Relaxed structures from a DFT study of the reaction C5H5* + H* → CpH (ligand's removal by adsorbed hydrogen; following CpH → C5H5* + H*) on bare Mo(110)

They can include metastable forms and reference structures, such as a clean host or a free molecule. Learned potentials proposed many of the starting structures, and made any amorphous part.

A slab (C5H6Mo64), relaxed in r2SCAN+rVV10 with the first 32 atoms held:
75
Lattice="10.8912 0 0 -3.6304 10.2683 0 0 0 22.5" pbc="T T F"
Mo 0.908 1.284 6
Mo 3.63 1.284 6
Mo 6.353 1.284 6
Mo 9.076 1.284 6
Mo 0 3.851 6
Mo 2.723 3.851 6
Mo 5.446 3.851 6
Mo 8.168 3.851 6
Mo -0.908 6.418 6
Mo 1.815 6.418 6
Mo 4.538 6.418 6
Mo 7.261 6.418 6
Mo -1.815 8.985 6
Mo 0.908 8.985 6
Mo 3.63 8.985 6
Mo 6.353 8.985 6
Mo 0 0 8.223
Mo 2.723 0 8.223
Mo 5.446 0 8.223
Mo 8.168 0 8.223
Mo -0.908 2.567 8.223
Mo 1.815 2.567 8.223
Mo 4.538 2.567 8.223
Mo 7.261 2.567 8.223
Mo -1.815 5.134 8.223
Mo 0.908 5.134 8.223
Mo 3.63 5.134 8.223
Mo 6.353 5.134 8.223
Mo -2.723 7.701 8.223
Mo 0 7.701 8.223
Mo 2.723 7.701 8.223
Mo 5.446 7.701 8.223
Mo 3.623 1.27 10.448
Mo -0.003 3.854 10.428
Mo 5.449 3.851 10.446
Mo 8.176 3.852 10.443
Mo 4.538 6.426 10.445
Mo 7.275 6.437 10.419
Mo 3.629 8.985 10.434
Mo 0.899 1.286 10.46
Mo 6.338 1.294 10.474
Mo 9.059 1.294 10.455
Mo 2.738 3.841 10.474
Mo -0.901 6.413 10.458
Mo 1.831 6.404 10.462
Mo -1.811 8.98 10.454
Mo 0.916 8.977 10.462
Mo 6.349 8.987 10.458
Mo 10.883 0.001 12.587
Mo 1.731 2.571 12.56
Mo 9.96 2.571 12.584
Mo -1.779 5.125 12.567
Mo 0.903 5.114 12.586
Mo 6.348 5.132 12.56
Mo -2.715 7.704 12.561
Mo 0.003 7.706 12.598
Mo 2.744 7.677 12.59
Mo 5.424 7.727 12.572
Mo -0.909 10.218 12.597
Mo 1.853 10.211 12.565
Mo 4.532 10.256 12.584
Mo 7.265 2.608 12.698
Mo 3.671 5.133 12.706
Mo 4.529 2.545 12.753
H 3.001 1.586 13.608
C 6.589 4.116 14.645
C 5.364 4.968 14.649
C 6.13 2.725 14.797
C 4.218 4.048 14.782
C 4.712 2.713 14.994
H 6.76 1.932 15.191
H 3.257 4.357 15.185
H 7.47 4.456 15.178
H 5.376 5.901 15.204
H 4.167 1.923 15.489

A slab (C5H6Mo64), relaxed in r2SCAN+rVV10 with the first 32 atoms held:
75
Lattice="10.8912 0 0 -3.6304 10.2683 0 0 0 22.5" pbc="T T F"
Mo 0.908 1.284 6
Mo 3.63 1.284 6
Mo 6.353 1.284 6
Mo 9.076 1.284 6
Mo 0 3.851 6
Mo 2.723 3.851 6
Mo 5.446 3.851 6
Mo 8.168 3.851 6
Mo -0.908 6.418 6
Mo 1.815 6.418 6
Mo 4.538 6.418 6
Mo 7.261 6.418 6
Mo -1.815 8.985 6
Mo 0.908 8.985 6
Mo 3.63 8.985 6
Mo 6.353 8.985 6
Mo 0 0 8.223
Mo 2.723 0 8.223
Mo 5.446 0 8.223
Mo 8.168 0 8.223
Mo -0.908 2.567 8.223
Mo 1.815 2.567 8.223
Mo 4.538 2.567 8.223
Mo 7.261 2.567 8.223
Mo -1.815 5.134 8.223
Mo 0.908 5.134 8.223
Mo 3.63 5.134 8.223
Mo 6.353 5.134 8.223
Mo -2.723 7.701 8.223
Mo 0 7.701 8.223
Mo 2.723 7.701 8.223
Mo 5.446 7.701 8.223
Mo 0.891 1.27 10.43
Mo 1.831 6.427 10.433
Mo 4.553 6.425 10.44
Mo -1.818 8.984 10.443
Mo 0.903 8.989 10.448
Mo 3.626 1.295 10.458
Mo 6.349 1.285 10.457
Mo 9.064 1.292 10.464
Mo -0.001 3.846 10.466
Mo 2.72 3.876 10.45
Mo 5.442 3.86 10.452
Mo 8.161 3.853 10.455
Mo -0.891 6.406 10.466
Mo 7.263 6.416 10.451
Mo 3.633 8.99 10.46
Mo 6.349 8.983 10.462
Mo 8.165 0.022 12.594
Mo 1.753 2.519 12.616
Mo -0.918 2.599 12.616
Mo 4.545 2.593 12.643
Mo 7.24 2.569 12.589
Mo 3.594 5.086 12.633
Mo 6.339 5.135 12.587
Mo 9.029 5.16 12.593
Mo -2.724 7.711 12.589
Mo 0.003 7.709 12.582
Mo 2.7 7.737 12.565
Mo 5.428 7.675 12.579
Mo 7.259 10.244 12.561
Mo -0.921 10.263 12.603
Mo 1.822 10.264 12.603
Mo 0.909 5.214 12.765
H 4.191 0.875 13.716
C 3.074 3.563 14.549
C 2.449 4.939 14.648
C 0.739 3.316 14.7
C 1.99 2.59 14.763
C 1 4.754 14.859
H 4.028 3.374 15.049
H -0.195 2.876 15.062
H 2.948 5.736 15.194
H 2.126 1.662 15.305
H 0.43 5.367 15.547

A slab (C5H6Mo64), relaxed in r2SCAN+rVV10 with the first 32 atoms held:
75
Lattice="10.8912 0 0 -3.6304 10.2683 0 0 0 22.5" pbc="T T F"
Mo 0.908 1.284 6
Mo 3.63 1.284 6
Mo 6.353 1.284 6
Mo 9.076 1.284 6
Mo 0 3.851 6
Mo 2.723 3.851 6
Mo 5.446 3.851 6
Mo 8.168 3.851 6
Mo -0.908 6.418 6
Mo 1.815 6.418 6
Mo 4.538 6.418 6
Mo 7.261 6.418 6
Mo -1.815 8.985 6
Mo 0.908 8.985 6
Mo 3.63 8.985 6
Mo 6.353 8.985 6
Mo 0 0 8.223
Mo 2.723 0 8.223
Mo 5.446 0 8.223
Mo 8.168 0 8.223
Mo -0.908 2.567 8.223
Mo 1.815 2.567 8.223
Mo 4.538 2.567 8.223
Mo 7.261 2.567 8.223
Mo -1.815 5.134 8.223
Mo 0.908 5.134 8.223
Mo 3.63 5.134 8.223
Mo 6.353 5.134 8.223
Mo -2.723 7.701 8.223
Mo 0 7.701 8.223
Mo 2.723 7.701 8.223
Mo 5.446 7.701 8.223
Mo 9.062 1.266 10.423
Mo -0.011 3.841 10.442
Mo 8.163 3.845 10.447
Mo 5.45 3.85 10.433
Mo 1.82 6.426 10.443
Mo -1.814 8.978 10.431
Mo 0.907 1.282 10.451
Mo 3.615 1.295 10.463
Mo 6.352 1.285 10.459
Mo 2.711 3.861 10.463
Mo -0.897 6.412 10.462
Mo 4.545 6.414 10.461
Mo 7.277 6.407 10.461
Mo 0.902 8.988 10.46
Mo 3.63 8.98 10.459
Mo 6.358 8.982 10.457
Mo 2.726 0.01 12.606
Mo 8.186 0.008 12.579
Mo -0.894 2.586 12.602
Mo 4.551 2.562 12.598
Mo 7.225 2.571 12.57
Mo 3.674 5.143 12.561
Mo 6.364 5.117 12.582
Mo -2.71 7.72 12.574
Mo 2.747 7.716 12.58
Mo 5.446 7.703 12.594
Mo -0.009 7.764 12.562
Mo 1.856 10.246 12.586
Mo -3.618 10.252 12.561
Mo 1.757 2.588 12.711
Mo 9.083 5.092 12.691
Mo 0.935 5.181 12.682
H 3.096 1.642 13.728
C -1.026 3.721 14.639
C 0.219 2.883 14.656
C -0.577 5.125 14.733
C 1.35 3.824 14.776
C 0.847 5.16 14.928
H -1.21 5.919 15.122
H 0.219 1.974 15.248
H 9.015 3.394 15.229
H 2.308 3.543 15.196
H 1.388 5.974 15.389

A slab (C5H6Mo64), relaxed in r2SCAN+rVV10 with the first 32 atoms held:
75
Lattice="10.8912 0 0 -3.6304 10.2683 0 0 0 22.5" pbc="T T F"
Mo 0.908 1.284 6
Mo 3.63 1.284 6
Mo 6.353 1.284 6
Mo 9.076 1.284 6
Mo 0 3.851 6
Mo 2.723 3.851 6
Mo 5.446 3.851 6
Mo 8.168 3.851 6
Mo -0.908 6.418 6
Mo 1.815 6.418 6
Mo 4.538 6.418 6
Mo 7.261 6.418 6
Mo -1.815 8.985 6
Mo 0.908 8.985 6
Mo 3.63 8.985 6
Mo 6.353 8.985 6
Mo 0 0 8.223
Mo 2.723 0 8.223
Mo 5.446 0 8.223
Mo 8.168 0 8.223
Mo -0.908 2.567 8.223
Mo 1.815 2.567 8.223
Mo 4.538 2.567 8.223
Mo 7.261 2.567 8.223
Mo -1.815 5.134 8.223
Mo 0.908 5.134 8.223
Mo 3.63 5.134 8.223
Mo 6.353 5.134 8.223
Mo -2.723 7.701 8.223
Mo 0 7.701 8.223
Mo 2.723 7.701 8.223
Mo 5.446 7.701 8.223
Mo 3.624 1.272 10.447
Mo -0.002 3.852 10.433
Mo 5.453 3.863 10.442
Mo 8.172 3.855 10.443
Mo 4.541 6.424 10.448
Mo 7.274 6.439 10.424
Mo 3.631 8.984 10.435
Mo 0.898 1.287 10.464
Mo 6.342 1.289 10.461
Mo 9.056 1.292 10.457
Mo 2.731 3.846 10.461
Mo -0.902 6.415 10.457
Mo 1.831 6.404 10.463
Mo -1.81 8.989 10.467
Mo 0.916 8.978 10.457
Mo 6.342 8.986 10.455
Mo 10.884 0.011 12.621
Mo 1.736 2.565 12.574
Mo 9.931 2.597 12.581
Mo -1.789 5.129 12.572
Mo 0.898 5.115 12.583
Mo 6.338 5.123 12.593
Mo -0.005 7.703 12.595
Mo 2.737 7.685 12.585
Mo 5.429 7.738 12.567
Mo 8.17 7.686 12.571
Mo -0.906 10.225 12.594
Mo 1.827 10.216 12.562
Mo 4.539 10.267 12.58
Mo 4.516 2.527 12.671
Mo 7.244 2.615 12.699
Mo 3.669 5.129 12.694
H 1.451 0.883 13.716
C 6.458 3.99 14.637
C 5.231 4.853 14.634
C 5.983 2.595 14.738
C 4.079 3.933 14.736
C 4.554 2.588 14.912
H 6.595 1.795 15.146
H 3.116 4.239 15.137
H 7.308 4.308 15.233
H 5.239 5.762 15.227
H 3.989 1.788 15.368
